Relaxed structures from a DFT study of the etch step *CoCl2 + *Cl → CoCl3(g) (the Co is an adatom, and takes Cl from the terrace) on Co(0001) with 4.8 Cl per nm² on its terrace

They can include metastable forms and reference structures, such as a clean host or a free molecule. Learned potentials proposed many of the starting structures, and made any amorphous part.

A slab (6 Cl and 65 Co atoms, net moment 118.8 μB), relaxed in r2SCAN+rVV10 with the first 32 atoms held:
71
Lattice="9.8533 0 0 -4.9267 8.5332 0 0 0 20" pbc="T T F"
Co 0 1.422 6
Co 2.463 1.422 6
Co 4.927 1.422 6
Co 7.39 1.422 6
Co -1.232 3.555 6
Co 1.232 3.555 6
Co 3.695 3.555 6
Co 6.158 3.555 6
Co -2.463 5.689 6
Co 0 5.689 6
Co 2.463 5.689 6
Co 4.927 5.689 6
Co -3.695 7.822 6
Co -1.232 7.822 6
Co 1.232 7.822 6
Co 3.695 7.822 6
Co 1.232 0.711 8.001
Co 3.695 0.711 8.001
Co 6.158 0.711 8.001
Co 8.622 0.711 8.001
Co 0 2.844 8.001
Co 2.463 2.844 8.001
Co 4.927 2.844 8.001
Co 7.39 2.844 8.001
Co -1.232 4.978 8.001
Co 1.232 4.978 8.001
Co 3.695 4.978 8.001
Co 6.158 4.978 8.001
Co -2.463 7.111 8.001
Co 0 7.111 8.001
Co 2.463 7.111 8.001
Co 4.927 7.111 8.001
Co -1.231 3.544 10.044
Co -0.022 5.714 10.001
Co 2.461 5.709 10.036
Co 4.939 5.698 10.021
Co -0.015 1.422 10.072
Co 2.453 1.448 10.1
Co 4.925 1.415 10.064
Co 7.383 1.418 10.071
Co 1.236 3.53 10.066
Co 3.677 3.532 10.056
Co 6.156 3.564 10.052
Co -2.467 5.713 10.076
Co -3.681 7.84 10.096
Co -1.242 7.829 10.083
Co 1.237 7.813 10.099
Co 3.679 7.809 10.076
Co -1.219 4.951 11.918
Co 1.158 4.978 11.889
Co 3.728 4.964 11.887
Co 1.229 0.743 12.014
Co 3.664 0.74 11.995
Co 6.167 0.726 12.003
Co 8.608 0.662 11.999
Co 4.946 2.84 12.001
Co 7.379 2.876 12
Co 6.168 4.991 11.987
Co -0.001 7.091 12.02
Co 4.926 7.092 11.975
Co -0.02 2.879 12.061
Co 2.446 7.094 12.129
Co 2.488 2.902 12.176
Co -2.51 7.094 12.174
Co 2.405 4.983 13.813
Cl -0.064 1.36 13.858
Cl 6.229 2.155 13.863
Cl 5.901 6.215 13.916
Cl -1.078 7.954 13.888
Cl 2.863 2.967 14.523
Cl 2.34 7.055 14.493

A slab (6 Cl and 65 Co atoms, net moment 118.4 μB), relaxed in r2SCAN+rVV10 with the first 32 atoms held:
71
Lattice="9.8533 0 0 -4.9267 8.5332 0 0 0 20" pbc="T T F"
Co 0 1.422 6
Co 2.463 1.422 6
Co 4.927 1.422 6
Co 7.39 1.422 6
Co -1.232 3.555 6
Co 1.232 3.555 6
Co 3.695 3.555 6
Co 6.158 3.555 6
Co -2.463 5.689 6
Co 0 5.689 6
Co 2.463 5.689 6
Co 4.927 5.689 6
Co -3.695 7.822 6
Co -1.232 7.822 6
Co 1.232 7.822 6
Co 3.695 7.822 6
Co 1.232 0.711 8.001
Co 3.695 0.711 8.001
Co 6.158 0.711 8.001
Co 8.622 0.711 8.001
Co 0 2.844 8.001
Co 2.463 2.844 8.001
Co 4.927 2.844 8.001
Co 7.39 2.844 8.001
Co -1.232 4.978 8.001
Co 1.232 4.978 8.001
Co 3.695 4.978 8.001
Co 6.158 4.978 8.001
Co -2.463 7.111 8.001
Co 0 7.111 8.001
Co 2.463 7.111 8.001
Co 4.927 7.111 8.001
Co -2.49 5.704 10.049
Co -0.01 5.712 10.038
Co 2.474 5.696 9.996
Co -0.015 1.443 10.083
Co 2.459 1.421 10.056
Co 4.926 1.426 10.066
Co 7.382 1.423 10.064
Co -1.225 3.538 10.073
Co 1.209 3.532 10.056
Co 3.686 3.565 10.062
Co 6.159 3.562 10.066
Co 4.931 5.709 10.099
Co -3.708 7.817 10.099
Co -1.236 7.814 10.084
Co 1.211 7.82 10.062
Co 3.712 7.829 10.083
Co -1.263 4.98 11.937
Co 1.268 4.982 11.896
Co 2.455 7.093 11.926
Co 3.701 0.72 11.987
Co 6.152 0.677 11.99
Co 8.625 0.704 12.017
Co 1.208 0.753 11.963
Co 2.484 2.842 12.031
Co 4.915 2.846 11.984
Co 7.389 2.886 12.045
Co 6.179 4.934 12.041
Co 3.649 4.993 11.969
Co -2.422 7.098 12.041
Co 0.032 2.882 12.12
Co 0.006 7.116 12.091
Co 4.896 7.134 12.195
Cl 7.34 1.371 13.84
Co 0.047 5.024 13.85
Cl 3.775 2.095 13.862
Cl 4.79 5.375 13.884
Cl -3.5 8.093 13.88
Cl 0.344 2.975 14.485
Cl 0.068 7.113 14.451

A slab (6 Cl and 65 Co atoms, net moment 118.5 μB), relaxed in r2SCAN+rVV10 with the first 32 atoms held:
71
Lattice="9.8533 0 0 -4.9267 8.5332 0 0 0 20" pbc="T T F"
Co 0 1.422 6
Co 2.463 1.422 6
Co 4.927 1.422 6
Co 7.39 1.422 6
Co -1.232 3.555 6
Co 1.232 3.555 6
Co 3.695 3.555 6
Co 6.158 3.555 6
Co -2.463 5.689 6
Co 0 5.689 6
Co 2.463 5.689 6
Co 4.927 5.689 6
Co -3.695 7.822 6
Co -1.232 7.822 6
Co 1.232 7.822 6
Co 3.695 7.822 6
Co 1.232 0.711 8.001
Co 3.695 0.711 8.001
Co 6.158 0.711 8.001
Co 8.622 0.711 8.001
Co 0 2.844 8.001
Co 2.463 2.844 8.001
Co 4.927 2.844 8.001
Co 7.39 2.844 8.001
Co -1.232 4.978 8.001
Co 1.232 4.978 8.001
Co 3.695 4.978 8.001
Co 6.158 4.978 8.001
Co -2.463 7.111 8.001
Co 0 7.111 8.001
Co 2.463 7.111 8.001
Co 4.927 7.111 8.001
Co 0.007 1.436 10.046
Co 3.695 3.537 10.01
Co 2.443 5.675 10.045
Co 1.206 7.838 10.023
Co 3.711 7.814 10.029
Co 2.461 1.42 10.073
Co 4.913 1.423 10.064
Co 7.383 1.448 10.07
Co -1.245 3.534 10.079
Co 1.232 3.58 10.094
Co 6.157 3.558 10.13
Co -2.468 5.691 10.057
Co 0.004 5.682 10.084
Co 4.933 5.709 10.055
Co -3.71 7.821 10.087
Co -1.24 7.812 10.062
Co 8.614 0.697 11.919
Co 3.721 4.927 11.929
Co 2.454 7.142 11.902
Co 1.2 0.727 11.992
Co 3.691 0.726 11.994
Co 6.202 0.705 11.979
Co 0.018 2.831 12.019
Co 4.886 2.833 12.03
Co 2.461 2.85 12.023
Co -1.222 4.941 11.954
Co 6.152 4.999 12.033
Co -2.501 7.117 12.005
Co 0.03 7.112 12.032
Co 1.231 5.025 12.109
Co 4.908 7.116 12.107
Co 7.363 2.848 12.259
Co 3.167 6.095 13.834
Cl -1.289 7.857 13.842
Cl 5.887 1.858 13.912
Cl 1.238 2.079 13.868
Cl -2.329 4.583 13.906
Cl 1.222 5.378 14.464
Cl 4.948 7.184 14.461

A slab (6 Cl and 65 Co atoms, net moment 118.8 μB), relaxed in r2SCAN+rVV10 with the first 32 atoms held:
71
Lattice="9.8533 0 0 -4.9267 8.5332 0 0 0 22.5" pbc="T T F"
Co 0 1.422 6
Co 2.463 1.422 6
Co 4.927 1.422 6
Co 7.39 1.422 6
Co -1.232 3.555 6
Co 1.232 3.555 6
Co 3.695 3.555 6
Co 6.158 3.555 6
Co -2.463 5.689 6
Co 0 5.689 6
Co 2.463 5.689 6
Co 4.927 5.689 6
Co -3.695 7.822 6
Co -1.232 7.822 6
Co 1.232 7.822 6
Co 3.695 7.822 6
Co 1.232 0.711 8.001
Co 3.695 0.711 8.001
Co 6.158 0.711 8.001
Co 8.622 0.711 8.001
Co 0 2.844 8.001
Co 2.463 2.844 8.001
Co 4.927 2.844 8.001
Co 7.39 2.844 8.001
Co -1.232 4.978 8.001
Co 1.232 4.978 8.001
Co 3.695 4.978 8.001
Co 6.158 4.978 8.001
Co -2.463 7.111 8.001
Co 0 7.111 8.001
Co 2.463 7.111 8.001
Co 4.927 7.111 8.001
Co -1.232 3.544 10.044
Co -0.023 5.714 10
Co 2.46 5.709 10.035
Co 4.938 5.699 10.02
Co -0.016 1.422 10.072
Co 2.452 1.448 10.101
Co 4.925 1.416 10.064
Co 7.383 1.418 10.071
Co 1.235 3.53 10.065
Co 3.675 3.532 10.056
Co 6.155 3.565 10.052
Co -2.469 5.714 10.077
Co -3.682 7.841 10.095
Co -1.243 7.83 10.082
Co 1.236 7.814 10.099
Co 3.678 7.81 10.076
Co -1.22 4.951 11.918
Co 1.157 4.978 11.888
Co 3.727 4.964 11.886
Co 1.228 0.743 12.015
Co 3.663 0.74 11.995
Co 6.167 0.726 12.003
Co 8.608 0.662 11.999
Co 4.945 2.84 12.003
Co 7.378 2.876 11.999
Co 6.166 4.992 11.986
Co -0.001 7.092 12.018
Co 4.926 7.092 11.975
Co -0.019 2.88 12.06
Co 2.446 7.094 12.13
Co 2.487 2.903 12.178
Co -2.51 7.095 12.175
Co 2.401 4.982 13.813
Cl -0.067 1.365 13.859
Cl 6.229 2.157 13.863
Cl 5.901 6.217 13.916
Cl -1.075 7.952 13.89
Cl 2.871 2.967 14.523
Cl 2.344 7.054 14.493

A slab (3 Cl and 64 Co atoms, net moment 115.5 μB), relaxed in r2SCAN+rVV10 with the first 32 atoms held:
67
Lattice="9.8533 0 0 -4.9267 8.5332 0 0 0 22.5" pbc="T T F"
Co 0 1.422 6
Co 2.463 1.422 6
Co 4.927 1.422 6
Co 7.39 1.422 6
Co -1.232 3.555 6
Co 1.232 3.555 6
Co 3.695 3.555 6
Co 6.158 3.555 6
Co -2.463 5.689 6
Co 0 5.689 6
Co 2.463 5.689 6
Co 4.927 5.689 6
Co -3.695 7.822 6
Co -1.232 7.822 6
Co 1.232 7.822 6
Co 3.695 7.822 6
Co 1.232 0.711 8.001
Co 3.695 0.711 8.001
Co 6.158 0.711 8.001
Co 8.622 0.711 8.001
Co 0 2.844 8.001
Co 2.463 2.844 8.001
Co 4.927 2.844 8.001
Co 7.39 2.844 8.001
Co -1.232 4.978 8.001
Co 1.232 4.978 8.001
Co 3.695 4.978 8.001
Co 6.158 4.978 8.001
Co -2.463 7.111 8.001
Co 0 7.111 8.001
Co 2.463 7.111 8.001
Co 4.927 7.111 8.001
Co -2.47 5.699 10.044
Co 2.456 5.691 10.037
Co 4.913 5.693 10.04
Co 3.686 7.843 10.049
Co -0.006 1.431 10.092
Co 2.456 1.419 10.06
Co 4.914 1.425 10.092
Co 7.387 1.426 10.098
Co -1.24 3.547 10.066
Co 1.212 3.555 10.052
Co 3.697 3.555 10.053
Co 6.152 3.552 10.074
Co -0.005 5.705 10.056
Co -3.696 7.829 10.07
Co -1.235 7.821 10.091
Co 1.209 7.836 10.068
Co 2.473 2.868 11.946
Co -1.233 4.962 11.944
Co 6.152 5.016 11.949
Co 2.454 7.108 11.947
Co 1.24 0.707 12.015
Co 3.655 0.739 12.026
Co 6.179 0.716 12.031
Co 8.611 0.658 12.048
Co 7.365 2.882 12.032
Co 1.229 4.984 11.959
Co 3.679 4.978 11.967
Co -2.501 7.084 12.033
Co 4.912 7.084 11.95
Co 4.907 2.849 12.054
Co -0.001 2.89 12.052
Co 0.031 7.095 12.053
Cl 0.024 1.411 13.869
Cl 6.16 2.136 13.887
Cl -1.265 7.823 13.863

A slab (3 Cl and 64 Co atoms, net moment 115.5 μB), relaxed in r2SCAN+rVV10 with the first 32 atoms held:
67
Lattice="9.8533 0 0 -4.9267 8.5332 0 0 0 22.5" pbc="T T F"
Co 0 1.422 6
Co 2.463 1.422 6
Co 4.927 1.422 6
Co 7.39 1.422 6
Co -1.232 3.555 6
Co 1.232 3.555 6
Co 3.695 3.555 6
Co 6.158 3.555 6
Co -2.463 5.689 6
Co 0 5.689 6
Co 2.463 5.689 6
Co 4.927 5.689 6
Co -3.695 7.822 6
Co -1.232 7.822 6
Co 1.232 7.822 6
Co 3.695 7.822 6
Co 1.232 0.711 8.001
Co 3.695 0.711 8.001
Co 6.158 0.711 8.001
Co 8.622 0.711 8.001
Co 0 2.844 8.001
Co 2.463 2.844 8.001
Co 4.927 2.844 8.001
Co 7.39 2.844 8.001
Co -1.232 4.978 8.001
Co 1.232 4.978 8.001
Co 3.695 4.978 8.001
Co 6.158 4.978 8.001
Co -2.463 7.111 8.001
Co 0 7.111 8.001
Co 2.463 7.111 8.001
Co 4.927 7.111 8.001
Co -0.002 1.435 10.051
Co 2.469 1.42 10.059
Co 4.91 1.416 10.053
Co 7.384 1.438 10.059
Co -1.239 3.558 10.097
Co 1.215 3.563 10.064
Co 3.687 3.573 10.053
Co 6.168 3.554 10.053
Co -2.458 5.7 10.063
Co -0.006 5.691 10.077
Co 2.46 5.691 10.097
Co 4.911 5.686 10.058
Co -3.694 7.817 10.051
Co -1.236 7.828 10.096
Co 1.228 7.813 10.063
Co 3.68 7.824 10.051
Co 6.172 0.724 11.947
Co 2.461 2.827 11.946
Co 4.924 2.846 11.946
Co 6.137 4.989 11.945
Co 1.207 0.723 11.951
Co 8.62 0.692 11.953
Co 0.033 2.824 12.043
Co -1.241 4.995 12.018
Co 1.218 4.968 12.017
Co -2.505 7.095 12.042
Co 0.012 7.11 12.016
Co 4.94 7.127 11.952
Co 2.462 7.155 12.043
Co 3.698 0.757 12.057
Co 7.344 2.831 12.059
Co 3.727 4.951 12.056
Cl -1.223 3.576 13.868
Cl 2.441 5.689 13.866
Cl -1.226 7.805 13.866

A slab (3 Cl and 64 Co atoms, net moment 115.4 μB), relaxed in r2SCAN+rVV10 with the first 32 atoms held:
67
Lattice="9.8533 0 0 -4.9267 8.5332 0 0 0 22.5" pbc="T T F"
Co 0 1.422 6
Co 2.463 1.422 6
Co 4.927 1.422 6
Co 7.39 1.422 6
Co -1.232 3.555 6
Co 1.232 3.555 6
Co 3.695 3.555 6
Co 6.158 3.555 6
Co -2.463 5.689 6
Co 0 5.689 6
Co 2.463 5.689 6
Co 4.927 5.689 6
Co -3.695 7.822 6
Co -1.232 7.822 6
Co 1.232 7.822 6
Co 3.695 7.822 6
Co 1.232 0.711 8.001
Co 3.695 0.711 8.001
Co 6.158 0.711 8.001
Co 8.622 0.711 8.001
Co 0 2.844 8.001
Co 2.463 2.844 8.001
Co 4.927 2.844 8.001
Co 7.39 2.844 8.001
Co -1.232 4.978 8.001
Co 1.232 4.978 8.001
Co 3.695 4.978 8.001
Co 6.158 4.978 8.001
Co -2.463 7.111 8.001
Co 0 7.111 8.001
Co 2.463 7.111 8.001
Co 4.927 7.111 8.001
Co 2.464 1.422 10.039
Co 3.688 3.572 10.047
Co -3.712 7.819 10.047
Co -0.009 1.436 10.058
Co 4.929 1.42 10.06
Co 7.376 1.428 10.067
Co -1.231 3.555 10.087
Co 1.215 3.557 10.059
Co 6.161 3.565 10.068
Co -2.47 5.682 10.068
Co -0.012 5.698 10.067
Co 2.463 5.696 10.068
Co 4.923 5.691 10.095
Co -1.228 7.822 10.059
Co 1.23 7.823 10.086
Co 3.689 7.819 10.068
Co 8.634 0.709 11.948
Co 4.911 2.83 11.947
Co 1.24 4.968 11.948
Co -2.459 7.132 11.946
Co 1.228 0.712 11.955
Co 3.66 0.731 11.963
Co 6.15 0.757 12.045
Co 2.461 2.847 11.955
Co 7.349 2.828 12.03
Co 3.656 4.95 12.042
Co -1.237 5.022 12.03
Co 6.164 4.974 12.024
Co -0.044 7.095 12.046
Co 2.467 7.109 12.021
Co 4.932 7.159 12.042
Co 0.025 2.83 12.052
Cl -1.263 3.573 13.86
Cl 4.919 5.693 13.863
Cl 1.232 7.822 13.867

A molecule (3 Cl and 1 Co atoms, net moment 4 μB), relaxed in r2SCAN+rVV10:
4
pbc="F F F"
Co 0 0 0
Cl -0.946 -1.851 -0.092
Cl -1.132 1.742 0.124
Cl 2.078 0.109 -0.031

A slab (6 Cl and 65 Co atoms, net moment 118.9 μB), relaxed in r2SCAN+rVV10 with the first 32 atoms held:
71
Lattice="9.8533 0 0 -4.9267 8.5332 0 0 0 22.5" pbc="T T F"
Co 0 1.422 6
Co 2.463 1.422 6
Co 4.927 1.422 6
Co 7.39 1.422 6
Co -1.232 3.555 6
Co 1.232 3.555 6
Co 3.695 3.555 6
Co 6.158 3.555 6
Co -2.463 5.689 6
Co 0 5.689 6
Co 2.463 5.689 6
Co 4.927 5.689 6
Co -3.695 7.822 6
Co -1.232 7.822 6
Co 1.232 7.822 6
Co 3.695 7.822 6
Co 1.232 0.711 8.001
Co 3.695 0.711 8.001
Co 6.158 0.711 8.001
Co 8.622 0.711 8.001
Co 0 2.844 8.001
Co 2.463 2.844 8.001
Co 4.927 2.844 8.001
Co 7.39 2.844 8.001
Co -1.232 4.978 8.001
Co 1.232 4.978 8.001
Co 3.695 4.978 8.001
Co 6.158 4.978 8.001
Co -2.463 7.111 8.001
Co 0 7.111 8.001
Co 2.463 7.111 8.001
Co 4.927 7.111 8.001
Co -0.009 1.434 10.04
Co 2.461 1.393 10.013
Co 3.702 3.564 10.019
Co 1.227 7.83 10.046
Co 4.915 1.424 10.095
Co 7.373 1.426 10.055
Co -1.251 3.552 10.065
Co 1.193 3.582 10.06
Co 6.133 3.564 10.06
Co -2.461 5.691 10.069
Co 0.004 5.665 10.099
Co 2.423 5.68 10.065
Co 4.939 5.724 10.076
Co -3.717 7.811 10.111
Co -1.239 7.823 10.059
Co 3.707 7.811 10.082
Co 2.4 2.834 11.852
Co 3.694 5.009 11.921
Co -0.012 7.089 11.94
Co 3.697 0.737 12.028
Co 6.183 0.688 12.025
Co 8.618 0.711 11.962
Co 1.224 0.774 11.973
Co -0.001 2.827 12.049
Co 4.897 2.83 12.049
Co 7.335 2.855 11.967
Co -1.254 5.01 12.035
Co 6.152 4.962 12.002
Co -2.407 7.122 12.029
Co 2.462 7.127 11.977
Co 1.276 4.982 12.222
Co 4.939 7.125 12.281
Cl -1.379 3.51 13.84
Co 3.01 3.853 13.88
Cl -3.422 8.132 13.9
Cl 2.551 8.515 13.87
Cl 4.929 5.345 14.032
Cl 4.26 1.936 14.16
Cl 1.393 5.185 14.577

A slab (6 Cl and 65 Co atoms, net moment 118.8 μB), relaxed in r2SCAN+rVV10 with the first 32 atoms held:
71
Lattice="9.8533 0 0 -4.9267 8.5332 0 0 0 22.5" pbc="T T F"
Co 0 1.422 6
Co 2.463 1.422 6
Co 4.927 1.422 6
Co 7.39 1.422 6
Co -1.232 3.555 6
Co 1.232 3.555 6
Co 3.695 3.555 6
Co 6.158 3.555 6
Co -2.463 5.689 6
Co 0 5.689 6
Co 2.463 5.689 6
Co 4.927 5.689 6
Co -3.695 7.822 6
Co -1.232 7.822 6
Co 1.232 7.822 6
Co 3.695 7.822 6
Co 1.232 0.711 8.001
Co 3.695 0.711 8.001
Co 6.158 0.711 8.001
Co 8.622 0.711 8.001
Co 0 2.844 8.001
Co 2.463 2.844 8.001
Co 4.927 2.844 8.001
Co 7.39 2.844 8.001
Co -1.232 4.978 8.001
Co 1.232 4.978 8.001
Co 3.695 4.978 8.001
Co 6.158 4.978 8.001
Co -2.463 7.111 8.001
Co 0 7.111 8.001
Co 2.463 7.111 8.001
Co 4.927 7.111 8.001
Co 0.005 1.427 10.04
Co 2.466 1.403 10.027
Co 3.714 3.559 10.041
Co 4.943 5.701 10.024
Co 1.234 7.853 10.046
Co 4.916 1.445 10.116
Co 7.381 1.429 10.074
Co -1.248 3.548 10.068
Co 6.134 3.543 10.103
Co 1.219 3.574 10.052
Co -2.459 5.697 10.073
Co 0.003 5.684 10.055
Co 2.432 5.702 10.058
Co -3.693 7.803 10.101
Co -1.249 7.811 10.079
Co 3.691 7.829 10.057
Co 2.451 2.82 11.875
Co 3.708 5.021 11.926
Co 0.043 7.113 11.925
Co 1.223 0.711 11.983
Co 3.711 0.682 12.019
Co 8.686 0.723 11.983
Co 0.017 2.862 11.99
Co 7.389 2.859 12.023
Co -1.224 4.979 11.985
Co 6.143 4.964 11.981
Co 2.448 7.091 12.011
Co 4.873 7.109 11.991
Co 6.138 0.688 12.052
Co 1.202 4.958 12.085
Co 4.895 2.852 12.173
Co -2.468 7.144 12.179
Cl 7.545 1.375 13.845
Cl 2.392 0.289 13.912
Co 3.035 3.981 13.896
Cl -2.486 5.427 13.883
Cl 3.613 6.408 13.99
Cl 0.785 3.991 14.201
Cl 4.798 2.927 14.585

A slab (6 Cl and 65 Co atoms, net moment 118.8 μB), relaxed in r2SCAN+rVV10 with the first 32 atoms held:
71
Lattice="9.8533 0 0 -4.9267 8.5332 0 0 0 22.5" pbc="T T F"
Co 0 1.422 6
Co 2.463 1.422 6
Co 4.927 1.422 6
Co 7.39 1.422 6
Co -1.232 3.555 6
Co 1.232 3.555 6
Co 3.695 3.555 6
Co 6.158 3.555 6
Co -2.463 5.689 6
Co 0 5.689 6
Co 2.463 5.689 6
Co 4.927 5.689 6
Co -3.695 7.822 6
Co -1.232 7.822 6
Co 1.232 7.822 6
Co 3.695 7.822 6
Co 1.232 0.711 8.001
Co 3.695 0.711 8.001
Co 6.158 0.711 8.001
Co 8.622 0.711 8.001
Co 0 2.844 8.001
Co 2.463 2.844 8.001
Co 4.927 2.844 8.001
Co 7.39 2.844 8.001
Co -1.232 4.978 8.001
Co 1.232 4.978 8.001
Co 3.695 4.978 8.001
Co 6.158 4.978 8.001
Co -2.463 7.111 8.001
Co 0 7.111 8.001
Co 2.463 7.111 8.001
Co 4.927 7.111 8.001
Co 2.449 1.404 10.013
Co 7.383 1.421 10.035
Co 3.709 3.563 10.042
Co 4.943 5.701 10.049
Co -1.231 7.814 10.049
Co 0.003 1.427 10.074
Co 4.926 1.451 10.068
Co -1.216 3.547 10.077
Co 1.213 3.565 10.077
Co 6.136 3.564 10.079
Co -2.462 5.686 10.062
Co 0.003 5.697 10.077
Co 2.431 5.7 10.092
Co -3.698 7.822 10.062
Co 1.229 7.825 10.077
Co 3.673 7.821 10.079
Co 3.671 0.721 11.927
Co 2.491 2.818 11.897
Co 7.374 2.838 11.933
Co 1.256 0.698 12.028
Co 8.606 0.732 11.974
Co 6.159 0.752 11.989
Co -1.211 4.963 12.001
Co 3.687 5.006 11.965
Co 6.166 4.96 12.022
Co -2.46 7.148 12.008
Co -0.012 7.122 11.994
Co 4.919 7.118 11.964
Co 4.935 2.836 12.129
Co 1.214 4.93 12.065
Co -0.014 2.873 12.157
Co 2.493 7.109 12.158
Cl -0.051 1.232 13.884
Co 3.051 3.864 13.925
Cl -2.41 5.715 13.851
Cl 1.032 7.975 13.872
Cl 3.961 6.265 13.977
Cl 0.958 4.466 14.372
Cl 4.868 2.771 14.494
